Relaxed surfaces of CaPd2O4 (I41/a)

Miller indices refer to the conventional cell with roughly a = 5.8 Å, c = 10.1 Å. A slab's termination, or an adsorbate's site, needn't be the most stable one. Unless it was free, the lattice is the bulk crystal's, which may come from another functional.

A (110) slab (12 Ca, 48 O and 24 Pd atoms, net moment 15.1 μB), relaxed in r2SCAN:
84
Lattice="8.1699 0 0 0 10.1819 0 0 0 27.2748" pbc="T T F"
O 3.564 1.741 7.765
O 8.013 6.855 7.821
Ca 0.792 8.939 7.813
O 2.042 4.643 8.062
O 6.876 9.491 8.093
Pd 1.973 2.589 8.439
Pd 6.269 7.688 8.45
Pd 4.123 0.082 8.579
Pd 0.196 5.091 8.694
O 1.299 0.751 8.859
O 5.481 5.997 8.952
O 4.541 8.432 9.096
O 0.375 3.247 9.347
Ca 7.224 1.239 9.59
Ca 3.197 6.27 9.575
O 1.762 8.352 9.725
O 5.787 3.325 9.791
O 5.019 0.767 10.184
O 0.961 5.814 10.314
Pd 6.254 5.091 10.506
Pd 2.155 10.161 10.52
Pd 4.211 2.548 10.576
Pd 0.151 7.591 10.638
O 3.382 4.286 10.994
O 7.491 9.35 10.994
O 2.582 1.746 11.318
O 6.668 6.817 11.386
Ca 5.172 8.823 11.528
Ca 1.081 3.73 11.612
O 7.782 1.745 11.786
O 3.705 6.828 11.768
O 2.935 9.382 12.148
O 6.991 4.304 12.166
Pd 6.196 2.559 12.644
Pd 4.119 5.08 12.619
Pd 2.106 7.642 12.613
Pd 0.056 10.177 12.599
O 5.378 0.81 13.058
O 1.274 5.906 13.069
O 0.482 8.431 13.427
O 4.569 3.341 13.456
Ca 3.073 1.247 13.627
Ca 7.139 6.338 13.647
O 1.56 3.34 13.848
O 5.643 8.432 13.819
O 0.768 0.815 14.206
O 4.834 5.901 14.217
Pd 4.016 7.65 14.631
Pd 8.107 2.551 14.662
Pd 1.987 5.086 14.676
Pd 6.093 10.171 14.656
O 7.278 4.291 15.126
O 3.222 9.395 15.109
O 6.508 1.737 15.507
O 2.431 6.836 15.489
Ca 5.041 3.732 15.747
Ca 0.961 8.821 15.663
O 3.545 1.726 15.888
O 7.63 6.837 15.956
O 2.721 4.259 16.281
O 6.831 9.377 16.28
Pd 1.892 2.5 16.637
Pd 6.002 7.639 16.699
Pd 3.958 0 16.769
Pd 8.057 5.07 16.754
O 1.082 0.723 16.96
O 5.193 5.858 17.091
O 0.28 3.261 17.55
O 4.425 8.416 17.484
Ca 7.015 1.179 17.7
Ca 2.988 6.33 17.685
O 1.667 8.338 17.928
O 5.671 3.341 18.179
O 4.731 0.906 18.322
O 0.743 5.842 18.416
Pd 1.846 0 18.581
Pd 6.089 5.173 18.696
Pd 3.943 2.597 18.825
Pd 0.07 7.68 18.836
O 3.337 4.401 19.182
O 0 9.734 19.213
O 2.199 1.764 19.454
Ca 1.25 3.848 19.462
O 6.648 6.832 19.51

A (112) slab (8 Ca, 32 O and 16 Pd atoms, net moment 13 μB), relaxed in r2SCAN with the first 21 atoms held:
56
Lattice="6.5272 0 0 0 8.1699 0 0 0 28.3567" pbc="T T F"
O 0.514 1.235 12.263
Ca 3.046 1.021 12.418
Pd 1.414 4.085 12.418
Pd 4.678 4.085 12.418
Ca 6.31 7.149 12.418
O 2.315 6.935 12.573
O 6.317 4.892 13.166
O 4.796 2.485 13.548
O 4.528 7.727 13.882
Pd 0.136 2.042 14.011
Pd 3.4 6.127 14.011
O 2.271 4.528 14.141
O 2.003 1.6 14.475
O 0.483 7.363 14.857
O 4.484 5.32 15.449
Pd 2.121 0 15.604
Pd 5.385 0 15.604
Ca 3.753 3.064 15.604
Ca 0.49 5.106 15.604
O 6.285 2.85 15.76
O 3.76 0.807 16.352
O 2.997 7.535 7.601
Pd 2.097 5.922 7.692
O 1.005 4.437 7.835
O 5.533 7.317 8.628
O 3.278 5.235 9.097
Ca 5.733 5.017 9.325
Pd 0.593 8.138 9.297
Pd 3.89 8.138 9.263
O 4.841 2.762 9.423
Ca 2.47 3.117 9.411
O 2.239 0.867 9.843
O 0.866 6.489 10.359
O 0.581 3.616 10.661
Pd 5.953 2.002 10.785
Pd 2.748 6.114 10.835
O 4.762 0.438 10.977
O 4.607 5.683 11.301
O 3.041 3.262 11.676
O 2.254 6.516 16.665
O 1.979 3.597 17.015
Pd 0.84 1.999 17.196
Pd 4.137 6.159 17.202
O 6.201 0.413 17.387
O 5.987 5.666 17.713
O 4.458 3.284 18.094
O 1.926 1.138 18.647
Ca 1.223 7.065 18.565
Ca 4.311 1.004 18.708
Pd 2.868 4.225 18.668
Pd 6.117 4.049 18.825
O 3.677 6.89 18.914
O 1.257 4.904 19.481
O 6.327 2.423 19.911
Pd 1.627 2.104 20.328
O 3.352 1.821 20.829

A (211) slab (20 Ca, 80 O and 40 Pd atoms, net moment 31.3 μB), relaxed in r2SCAN:
140
Lattice="10.4571 0 0 1.426 12.9763 0 0 0 27.5409" pbc="T T F"
Pd 3.43 8.476 7.803
O 5.821 2.978 8.199
O 6.515 9.459 8.176
O 2.134 5.861 8.33
O 2.856 12.329 8.43
O 9.812 5.296 8.534
O 10.507 11.807 8.514
Ca 8.084 3.728 8.638
O 4.688 7.276 8.636
Pd 6.616 7.594 8.621
Ca 8.798 10.236 8.646
Pd 5.852 1.115 8.654
Pd 1.023 4.301 8.699
Pd 1.724 10.788 8.731
O 4.025 0.821 8.764
O 7.765 1.308 8.83
O 8.524 7.812 8.802
Pd 0.589 1.034 8.874
Pd 1.258 7.517 8.893
O 10.254 2.789 9.089
O 2.576 3.319 9.129
Ca 4.424 4.863 9.125
O 3.441 9.831 9.122
Ca 5.223 11.416 9.144
O 6.687 5.688 9.238
O 10.958 9.303 9.158
O 7.443 12.17 9.246
Pd 8.75 0.071 10.035
Pd 9.484 6.579 10.023
O 1.152 1.059 10.735
O 1.884 7.56 10.734
Ca 3.404 1.794 10.895
O 8.016 3.868 10.86
O 8.728 10.355 10.882
O 5.161 3.412 10.972
Ca 4.171 8.259 10.976
O 5.887 9.905 10.974
Pd 7.166 5.614 11.205
O 3.898 5.808 11.186
Pd 7.886 12.103 11.23
O 4.61 12.302 11.198
Pd 6.832 2.365 11.307
O 10.43 5.453 11.331
Pd 1.936 5.665 11.313
Pd 7.549 8.851 11.306
O 11.145 11.922 11.333
Pd 2.65 12.142 11.319
O 8.484 1.311 11.553
Ca 10.218 2.946 11.581
O 9.208 7.801 11.553
Ca 10.936 9.438 11.604
O 5.637 0.863 11.662
O 6.353 7.35 11.657
O 1.987 3.78 11.867
O 2.718 10.261 11.881
Pd 4.788 4.615 12.49
Pd 5.526 11.119 12.49
O 7.573 5.475 13.133
O 8.301 11.976 13.157
O 3.199 1.854 13.272
O 3.938 8.343 13.297
O 0.38 1.398 13.515
Ca 9.785 6.286 13.466
O 1.099 7.892 13.522
Ca 10.509 12.773 13.476
O 9.564 3.743 13.729
O 10.297 10.25 13.741
Pd 2.037 0.351 13.77
O 5.66 3.427 13.8
Pd 2.382 3.592 13.763
Pd 7.612 3.588 13.759
Pd 2.75 6.839 13.77
O 6.394 9.935 13.812
Pd 3.118 10.086 13.777
Pd 8.345 10.09 13.782
O 4.401 5.785 14.019
O 5.12 12.279 14.026
Ca 5.448 0.905 14.065
Ca 6.173 7.391 14.075
O 1.562 5.335 14.244
O 2.301 11.824 14.268
O 7.656 1.702 14.384
O 8.385 8.203 14.408
Pd 10.431 2.558 15.051
Pd 11.169 9.062 15.051
O 2.783 3.417 15.66
O 3.513 9.898 15.674
Ca 5.022 4.24 15.937
O 9.604 6.328 15.884
O 10.32 12.814 15.879
O 6.749 5.876 15.988
Ca 5.74 10.732 15.96
O 7.473 12.367 15.988
Pd 2.85 1.536 16.222
O 4.812 1.756 16.208
Pd 8.408 4.827 16.235
Pd 3.564 8.012 16.227
O 5.528 8.224 16.21
Pd 9.125 11.313 16.234
O 0.891 1.376 16.342
Pd 8.071 1.575 16.311
Pd 8.791 8.064 16.336
O 1.602 7.869 16.355
O 10.07 3.773 16.567
Ca 1.329 5.419 16.565
O 10.796 10.266 16.569
Ca 2.096 11.883 16.646
O 7.229 3.322 16.659
O 7.942 9.81 16.681
O 3.616 6.118 16.807
O 4.348 12.618 16.806
Pd 5.781 0.631 17.506
Pd 6.474 7.099 17.518
O 8.514 1.507 18.295
O 9.27 7.989 18.303
Ca 0.277 2.262 18.397
O 2.059 3.846 18.419
O 5 4.375 18.383
Ca 1.076 8.815 18.416
O 2.924 10.359 18.412
O 5.703 10.889 18.452
Pd 4.243 6.161 18.648
O 7.433 5.866 18.739
O 8.193 12.37 18.711
Pd 4.911 12.643 18.667
Pd 3.776 2.89 18.81
Pd 4.478 9.377 18.842
O 1.475 12.856 18.777
Ca 7.16 3.442 18.895
Pd 9.342 6.083 18.92
O 0.812 6.402 18.905
Ca 7.874 9.95 18.903
Pd 10.105 12.563 18.887
O 5.451 1.871 19.027
O 6.145 8.382 19.007
O 2.644 1.349 19.111
O 3.366 7.817 19.211
O 10.137 10.7 19.342
O 9.442 4.219 19.365
Pd 2.07 5.202 19.738
